Relaxed structures from a DFT study of the aqueous cleavage of the Si-O bond of Si(CH3)(OH)2-OSi(OH)3 (a cluster model of a low-k organosilicate) by HF with H3O⁺; 3 further explicit waters, its parts already together

They can include metastable forms and fragments. Learned potentials proposed many of the starting structures.

The reactants' complex (1 C, 1 F, 18 H, 10 O and 2 Si atoms, charge +1, singlet), relaxed in B3LYP-D4 in a continuum of water:
32
pbc="F F F"
C 2.22 2.694 1.704
Si 1.094 1.381 1.095
O 1.477 -0.107 1.729
O -0.491 1.624 1.515
O 1.077 1.299 -0.525
Si 1.085 0.641 -2.003
O 1.471 -0.93 -2.011
O 2.2 1.491 -2.837
O -0.422 0.774 -2.664
F -2.201 -1.749 2.378
O -2.58 0.105 0.891
O -2.317 -0.844 -1.517
O 0.004 -2.303 1.58
O -0.357 -2.641 -0.967
H 2.154 2.791 2.799
H 1.963 3.663 1.249
H 3.264 2.455 1.441
H 2.41 -0.37 1.776
H -0.687 1.907 2.423
H 0.839 -1.604 -1.653
H 2.36 1.27 -3.767
H -0.798 1.662 -2.781
H -0.117 -2.493 0.589
H -2.512 -0.244 -0.06
H -1.801 0.715 1.051
H -3.122 -0.983 -2.04
H -1.187 -2.157 -1.209
H -0.439 -3.54 -1.322
H -2.451 -0.722 1.558
H -0.963 -2.079 1.969
H 0.566 -1.474 1.65
H -1.74 -0.233 -2.037

The products' complex (1 C, 1 F, 18 H, 10 O and 2 Si atoms, charge +1, singlet), relaxed in B3LYP-D4 in a continuum of water:
32
pbc="F F F"
C 0.795 0.643 -3.217
Si 1.594 0.96 -1.603
O 1.853 -0.45 -0.799
O 0.715 2.011 -0.708
O -2.156 -0.878 -0.811
Si -2.416 0.463 0.131
O -2.019 1.848 -0.618
O -1.517 0.176 1.461
O -4.007 0.625 0.448
F 3.054 1.632 -1.828
O 0.015 -2.284 -0.568
O 0.67 1.662 1.927
O -0.073 -2.108 1.976
O 2.22 -0.561 1.829
H -0.179 0.153 -3.065
H 1.423 -0.011 -3.843
H 0.628 1.588 -3.758
H 2.121 -0.456 0.166
H 0.795 2.01 0.286
H -1.058 2.012 -0.767
H -0.778 0.798 1.703
H -4.506 -0.129 0.796
H -0.427 -2.8 2.557
H -0.847 -1.786 -0.761
H 0.759 -1.622 -0.762
H 0.782 2.335 2.616
H 1.552 -1.244 2.063
H 1.347 0.96 2.088
H 0.012 -2.376 0.456
H -0.728 -1.368 1.967
H 3.047 -0.813 2.267
H -2.669 -0.99 -1.627

An intermediate (1 C, 1 F, 18 H, 10 O and 2 Si atoms, charge +1, singlet), relaxed in B3LYP-D4 in a continuum of water:
32
pbc="F F F"
C -0.023 2.17 -2.165
Si 0.155 1.482 -0.453
O -0.575 -0.225 -1.131
O 1.509 0.581 0
O -1.143 1.431 0.58
Si -1.503 1.621 2.142
O -3.079 1.95 2.403
O -1.231 0.149 2.825
O -0.582 2.804 2.8
F 0.805 2.893 0.279
O -1.138 -1.867 0.934
O 0.896 -1.656 -2.969
O 2.315 -1.729 -0.751
O 1.118 -3.355 0.767
H 0.417 1.488 -2.909
H 0.452 3.155 -2.264
H -1.093 2.271 -2.41
H -0.085 -0.709 -1.839
H 2.202 1.097 0.441
H -3.405 2.851 2.255
H -1.503 -0.023 3.739
H 0.141 3.121 2.229
H -0.81 -0.884 -0.42
H -1.205 -1.24 1.692
H 0.267 -2.876 0.94
H -1.991 -2.328 0.896
H 1.281 -1.191 -3.73
H 0.501 -2.468 -3.326
H 1.876 -1.821 -1.65
H 2.022 -0.803 -0.422
H 1.544 -3.466 1.632
H 1.865 -2.424 -0.115

An intermediate (1 C, 1 F, 18 H, 10 O and 2 Si atoms, charge +1, singlet), relaxed in B3LYP-D4 in a continuum of water:
32
pbc="F F F"
C -1.72 0.436 -2.262
Si -0.979 1.338 -0.824
O 0.166 2.528 -0.989
O -1.191 0.675 0.765
O 0.563 0.113 -0.885
Si 2.201 0.435 -0.766
O 3.016 -0.94 -1.083
O 2.539 0.895 0.754
O 2.626 1.572 -1.848
F -2.255 2.394 -0.523
O -0.111 -2.312 -0.848
O -3.014 1.329 2.399
O 1.079 -3.006 1.509
O 0.609 -0.424 2.188
H -0.988 0.338 -3.077
H -2.009 -0.583 -1.958
H -2.615 0.95 -2.639
H -0.161 3.437 -0.908
H -0.472 0.179 1.314
H 3.011 -1.304 -1.981
H 1.967 0.491 1.448
H 1.988 2.31 -1.877
H -3.871 0.927 2.178
H 0.323 -2.688 -0.043
H 0.292 -0.897 -0.913
H 0.231 -2.821 -1.599
H -1.961 0.98 1.385
H -3.183 2.285 2.42
H 0.695 -3.721 2.043
H 2.027 -3.21 1.451
H 0.759 -1.393 2.034
H 0.44 -0.314 3.137

An intermediate (1 C, 1 F, 18 H, 10 O and 2 Si atoms, charge +1, singlet), relaxed in B3LYP-D4 in a continuum of water:
32
pbc="F F F"
C -1.827 0.366 -2.559
Si -1.408 1.396 -1.072
O -0.292 2.625 -1.2
O -1.791 0.808 0.464
O 0.254 0.262 -0.813
Si 1.843 0.756 -0.75
O 2.785 -0.577 -0.725
O 2.148 1.62 0.584
O 2.198 1.643 -2.073
F -2.757 2.423 -1.098
O -0.088 -2.261 -1.027
O -0.224 -3.016 1.619
O 1.587 0.533 3.023
O -0.678 -0.539 2.305
H -0.955 0.252 -3.22
H -2.139 -0.643 -2.247
H -2.651 0.814 -3.132
H -0.668 3.515 -1.271
H -1.074 -0.01 1.515
H 2.729 -1.221 -1.447
H 1.967 1.239 1.475
H 1.529 2.328 -2.25
H 0.608 -3.372 1.973
H -0.916 -2.485 -1.48
H 0.085 -0.749 -0.891
H -0.172 -2.635 -0.12
H -2.631 1.142 0.816
H -0.915 -3.635 1.906
H 1.511 1.166 3.757
H 2.245 -0.122 3.312
H -0.503 -1.499 2.035
H 0.2 -0.123 2.592
